Relaxed structures: K0.5Na0.5SbO3/PbTiO3 on La0.5Y0.5Ga0.25Sc0.75O3(001)

Each layer is strained to the substrate's lattice, and an alloy is one ordered cell. In a superlattice, the layers' middles were held while the interfaces relaxed.

Bulk PbTiO3, strained in its (001) plane, started from a⁻a⁻c⁻ tilts (PbTiO3), relaxed in r2SCAN:
{"group": "C2/c", "cell": {"a": 9.62, "b": 5.6, "c": 5.6, "beta": 125.6}, "sites": [["O", "4e", 0, 0.2261, 0.25], ["O", "8f", 0.2373, 0.4998, 0.2371], ["Pb", "4e", 0, 0.2518, 0.75], ["Ti", "4d", 0.25, 0.25, 0.5]]}

A superlattice of the two layers (5 K, 6 Na, 72 O, 13 Pb, 11 Sb and 13 Ti atoms), relaxed in r2SCAN:
120
Lattice="5.6 0 0 0 5.6 0 0 0 46.8786" pbc="T T T"
Sb 0.016 5.598 0.035
Ti 2.871 2.812 0.085
O 4.211 4.168 0.137
K 2.813 5.594 1.922
O 0.111 0.258 1.976
O 2.652 2.684 1.955
Na 0.101 2.759 1.983
O 4.367 4.043 3.639
Sb 5.596 0.001 3.918
O 4.081 1.279 3.931
Sb 2.807 2.803 3.906
O 1.515 4.317 3.875
O 1.235 1.566 4.164
K 2.766 0.028 5.85
Na 5.545 2.85 5.846
O 3.068 2.967 5.856
O 5.447 5.316 5.861
O 1.243 1.557 7.513
Sb 0 0 7.802
O 4.087 1.287 7.805
Sb 2.8 2.8 7.802
O 1.513 4.313 7.799
O 4.357 4.043 8.091
O 0.164 0.277 9.752
O 2.52 2.639 9.752
Na 0.05 2.747 9.752
K 2.829 5.57 9.752
O 4.357 4.043 11.414
Sb 0 0 11.703
O 4.087 1.287 11.7
Sb 2.8 2.8 11.703
O 1.513 4.313 11.706
O 1.243 1.557 11.991
K 2.771 0.03 13.653
Na 5.55 2.853 13.653
O 3.08 2.961 13.653
O 5.436 5.323 13.653
O 1.244 1.558 15.314
Sb 0 0.002 15.599
O 4.092 1.296 15.612
Sb 2.799 2.803 15.6
O 1.508 4.312 15.596
O 4.353 4.049 15.887
O 0.169 0.281 17.549
Na 0.054 2.738 17.511
K 2.832 5.57 17.54
O 2.508 2.657 17.551
O 4.403 4.01 19.194
O 4.037 1.234 19.512
Sb 2.813 2.795 19.5
Sb 0.004 5.598 19.495
O 1.588 4.385 19.553
O 1.23 1.584 19.778
O 3.02 2.991 21.431
O 5.449 5.456 21.431
Na 5.548 2.721 21.59
Pb 2.795 5.5 21.616
O 1.383 1.494 23.274
O 4.196 1.455 23.447
Ti 2.789 2.662 23.408
O 1.43 4.292 23.378
Ti 5.59 5.468 23.41
O 4.196 4.274 23.538
Pb 5.591 2.561 25.32
O 0.108 0.126 25.355
O 2.702 2.866 25.354
Pb 2.783 5.348 25.375
O 4.189 4.273 27.238
O 4.222 1.476 27.258
Ti 2.803 2.654 27.322
Ti 5.594 5.465 27.32
O 1.393 1.47 27.415
O 1.414 4.273 27.386
O 5.485 0.067 29.275
Pb 0.004 2.622 29.272
O 2.918 2.88 29.275
Pb 2.789 5.42 29.282
O 1.398 1.402 31.135
O 1.402 4.202 31.135
Ti 0 0 31.233
Ti 2.8 2.8 31.233
O 4.198 1.398 31.332
O 4.202 4.198 31.332
O 0.133 0 33.189
Pb 2.81 0 33.189
O 2.667 2.8 33.189
Pb 5.59 2.8 33.189
O 4.198 1.398 35.046
O 4.202 4.198 35.046
Ti 0 0 35.145
Ti 2.8 2.8 35.145
O 1.398 1.402 35.243
O 1.402 4.202 35.243
Pb 2.79 0 37.1
O 5.467 0 37.1
Pb 0.01 2.8 37.1
O 2.933 2.8 37.1
Ti 0.102 0.01 39.029
O 1.333 1.402 38.964
O 1.325 4.186 38.995
O 4.135 1.383 39.108
Ti 2.922 2.806 39.067
O 4.134 4.208 39.127
Pb 3.034 0.041 41.005
O 5.563 0.027 41.016
Pb 0.235 2.824 41.016
O 2.639 2.753 41.01
Ti 0.124 0.002 42.933
O 4.127 4.214 42.88
O 1.323 1.393 43.047
O 4.113 1.37 42.958
Ti 2.942 2.826 42.999
O 1.319 4.178 42.968
Pb 2.926 0.072 44.885
O 2.775 2.854 44.929
O 5.442 5.503 44.933
Pb 0.235 2.821 44.95
O 1.379 1.399 46.696
O 4.165 1.378 46.834
O 1.364 4.166 46.867
